Relaxed structures from a DFT study of these cases:
- solid Co(C15H27Si)(C6H10) (C15H27Si has SMILES Cc1c(C)c([Si](C)(C)C(C)(C)C)[c-](C)c1C, C6H10 has SMILES C=C(C)C(=C)C); molecular crystal, 2 formula units per primitive cell, hypothetical packing copied from the Rh analogue
- gaseous Co(C15H27Si)(C6H10) (C15H27Si has SMILES Cc1c(C)c([Si](C)(C)C(C)(C)C)[c-](C)c1C, C6H10 has SMILES C=C(C)C(=C)C); 2 formula units per primitive cell, hypothetical packing copied from the Rh analogue

They can include metastable forms, forms that only their symmetry keeps from distorting, and reference structures, such as a clean host or a free molecule. Many lattices were held, and may come from another functional.

A free molecule (21 C, 1 Co, 37 H and 1 Si atoms), relaxed in rev-vdW-DF2:
60
pbc="F F F"
H -2.05 -3.563 1.141
H -2.779 -2.117 0.392
H -3.655 -3.003 1.665
H -3.938 -0.887 2.976
H -2.542 0.122 3.424
H -3.065 0.027 1.72
H -2.898 -2.907 4.068
H -1.472 -1.957 4.545
H -1.271 -3.463 3.612
H 1.867 3.961 -1.154
H 3.43 3.684 -1.945
H 1.928 3.246 -2.786
H 3.816 0.801 -3.731
H 2.169 1.445 -3.902
H 2.438 -0.315 -3.804
H -0.718 3.003 -2.883
H -0.7 3.699 -1.251
H -2.212 3.062 -1.925
H -1.799 -0.026 -3.839
H -0.125 -0.607 -3.918
H -0.468 1.13 -4.044
H -0.582 3.231 0.858
H -0.299 1.981 2.084
H -1.945 2.288 1.491
H -1.284 -2.665 -1.578
H 0.333 -2.745 -0.844
H 0.15 -2.249 -2.536
H 0.374 -3.532 1.13
H 1.148 -3.036 2.647
H 1.761 -2.411 1.099
H 1.386 0.394 2.836
H 0.853 -0.825 4.017
H -0.175 0.58 3.677
H 1.963 2.587 0.818
H 2.974 1.058 0.83
H 2.502 -1.453 -1.685
H 3.198 -0.619 -0.209
C -2.654 -2.663 1.342
C -2.935 -0.555 2.647
C -1.901 -2.566 3.733
C 2.419 3.264 -1.802
C 2.766 0.661 -3.415
C -1.122 2.891 -1.866
C -0.763 0.202 -3.532
C -0.884 2.226 1.191
C -0.296 -2.172 -1.533
C 0.845 -2.683 1.648
C 0.507 -0.15 3.217
C -2.022 -1.771 2.423
C 2.321 1.72 0.252
C 2.62 -0.514 -1.133
C 2.507 1.907 -1.16
C 2.669 0.689 -1.915
C -0.822 1.54 -1.298
C -0.661 0.334 -2.046
C -0.705 1.216 0.1
C -0.443 -0.742 -1.112
C -0.484 -0.218 0.247
Si -0.287 -1.182 1.847
Co 1.011 0.65 -0.831

A free molecule (21 C, 1 Co, 37 H and 1 Si atoms, net moment 2 μB), relaxed in rev-vdW-DF2:
60
pbc="F F F"
H -2.14 -3.566 0.883
H -2.792 -2.033 0.237
H -3.73 -2.977 1.421
H -3.952 -1.005 2.937
H -2.533 -0.064 3.453
H -3.067 -0.013 1.751
H -2.985 -3.13 3.833
H -1.536 -2.269 4.403
H -1.37 -3.694 3.344
H 1.842 3.642 -2.809
H 3.335 2.892 -3.413
H 1.78 2.08 -3.664
H 3.958 0.053 -3.372
H 2.197 -0.01 -3.564
H 3.038 -1.287 -2.651
H -0.948 3.381 -2.399
H -0.84 3.896 -0.703
H -2.386 3.329 -1.362
H -1.858 0.457 -3.675
H -0.155 -0.001 -3.85
H -0.61 1.713 -3.746
H -0.681 3.204 1.354
H -0.311 1.83 2.411
H -1.988 2.145 1.92
H -0.974 -2.592 -1.377
H 0.772 -2.288 -1.302
H -0.15 -1.837 -2.75
H 0.289 -3.502 0.662
H 0.901 -3.4 2.328
H 1.738 -2.533 1.024
H 1.43 0.091 2.943
H 0.886 -1.255 3.969
H -0.114 0.204 3.825
H 1.926 3.721 -0.494
H 2.749 2.428 0.528
H 3.127 -1.181 -0.352
H 3.248 0.4 0.587
C -2.709 -2.658 1.142
C -2.945 -0.669 2.628
C -1.974 -2.793 3.537
C 2.357 2.681 -2.946
C 3.017 -0.208 -2.858
C -1.294 3.156 -1.38
C -0.832 0.71 -3.353
C -0.939 2.156 1.573
C -0.185 -1.872 -1.652
C 0.745 -2.827 1.399
C 0.543 -0.478 3.266
C -2.061 -1.883 2.301
C 2.287 2.692 -0.429
C 2.977 -0.1 -0.347
C 2.552 1.993 -1.617
C 2.889 0.573 -1.572
C -0.955 1.756 -0.976
C -0.71 0.66 -1.861
C -0.754 1.295 0.358
C -0.453 -0.512 -1.077
C -0.453 -0.141 0.32
Si -0.301 -1.303 1.787
Co 1.103 0.946 -0.574

The crystal (Co(C15H27Si)(C6H10)), relaxed in rev-vdW-DF2 with the lattice free:
{"group": "P-1", "cell": {"a": 8.824, "b": 9.465, "c": 12.727, "alpha": 78.69, "beta": 82.37, "gamma": 81.76}, "sites": [["C", "2i", 0.0349, 0.278, 0.4061], ["C", "2i", 0.0372, 0.786, 0.6748], ["C", "2i", 0.0625, 0.4628, 0.1421], ["C", "2i", 0.0822, 0.102, 0.2781], ["C", "2i", 0.1002, 0.324, 0.6779], ["C", "2i", 0.1706, 0.7216, 0.8939], ["C", "2i", 0.1756, 0.8608, 0.6152], ["C", "2i", 0.2466, 0.3846, 0.6823], ["C", "2i", 0.2632, 0.5102, 0.7284], ["C", "2i", 0.2717, 0.1798, 0.9011], ["C", "2i", 0.2894, 0.819, 0.1306], ["C", "2i", 0.3256, 0.6034, 0.387], ["C", "2i", 0.3951, 0.3285, 0.6349], ["C", "2i", 0.4263, 0.2059, 0.5736], ["C", "2i", 0.4273, 0.5249, 0.7107], ["C", "2i", 0.4307, 0.1252, 0.8776], ["C", "2i", 0.4602, 0.7859, 0.1027], ["C", "2i", 0.4727, 0.3443, 0.936], ["C", "2i", 0.4785, 0.9943, 0.8253], ["C", "2i", 0.4935, 0.585, 0.3477], ["C", "2i", 0.4955, 0.3615, 0.2569], ["Co", "2i", 0.39, 0.3275, 0.7999], ["H", "2i", 0.0207, 0.3286, 0.7515], ["H", "2i", 0.0218, 0.5643, 0.0895], ["H", "2i", 0.0332, 0.0488, 0.2228], ["H", "2i", 0.0399, 0.3847, 0.609], ["H", "2i", 0.0474, 0.64, 0.559], ["H", "2i", 0.0684, 0.77, 0.9404], ["H", "2i", 0.0702, 0.1916, 0.4735], ["H", "2i", 0.1228, 0.2098, 0.6675], ["H", "2i", 0.1247, 0.0155, 0.3435], ["H", "2i", 0.1333, 0.49, 0.1986], ["H", "2i", 0.1382, 0.3943, 0.0909], ["H", "2i", 0.1385, 0.9484, 0.5489], ["H", "2i", 0.1387, 0.3291, 0.369], ["H", "2i", 0.1831, 0.1514, 0.2332], ["H", "2i", 0.1862, 0.1298, 0.87], ["H", "2i", 0.2298, 0.2175, 0.9771], ["H", "2i", 0.2309, 0.9108, 0.6693], ["H", "2i", 0.2321, 0.7215, 0.1367], ["H", "2i", 0.2357, 0.6406, 0.951], ["H", "2i", 0.2402, 0.9026, 0.0663], ["H", "2i", 0.2429, 0.8085, 0.8599], ["H", "2i", 0.2557, 0.5642, 0.3358], ["H", "2i", 0.2598, 0.8602, 0.2066], ["H", "2i", 0.2638, 0.7838, 0.5796], ["H", "2i", 0.2817, 0.718, 0.3887], ["H", "2i", 0.3041, 0.5423, 0.47], ["H", "2i", 0.3451, 0.1251, 0.6021], ["H", "2i", 0.3713, 0.3957, 0.2539], ["H", "2i", 0.3798, 0.3434, 0.0025], ["H", "2i", 0.3852, 0.9757, 0.782], ["H", "2i", 0.415, 0.2462, 0.487], ["H", "2i", 0.4176, 0.9954, 0.2325], ["H", "2i", 0.45, 0.5738, 0.0669], ["H", "2i", 0.4563, 0.851, 0.4201], ["H", "2i", 0.4563, 0.6615, 0.8229], ["H", "2i", 0.4921, 0.7418, 0.685], ["H", "2i", 0.4975, 0.1036, 0.1131], ["Si", "2i", 0.1058, 0.6348, 0.7889]]}
